Relaxed structures: CaMn2NP

In CaMn2NP, a fraction x of the P atoms was replaced by As. Every composition used one cell of 10 atoms with 2 of these sites, and the atoms and the lattice relaxed.

Ca2Mn4N2AsP (Amm2), spin-polarized, not the ground state, relaxed in r2SCAN (doubtful):
{"group": "Amm2", "cell": {"a": 7.073, "b": 3.627, "c": 11.108}, "sites": [["As", "2b", 0.5, 0, 0.7371], ["Ca", "2a", 0, 0, 0.5351], ["Ca", "2b", 0.5, 0, 0.4653], ["Mn", "4c", 0.1878, 0, 0.8348], ["Mn", "4c", 0.2946, 0, 0.1653], ["N", "4c", 0.248, 0, 0.9994], ["P", "2a", 0, 0, 0.2634]]}

CaMn2NAs (Cmcm), spin-polarized, not the ground state, relaxed in r2SCAN (doubtful):
{"group": "Cmcm", "cell": {"a": 3.637, "b": 11.598, "c": 7.256}, "sites": [["As", "4c", 0, 0.2603, 0.25], ["Ca", "4c", 0, 0.4662, 0.75], ["Mn", "8f", 0, 0.1592, 0.5527], ["N", "4a", 0, 0, 0]]}
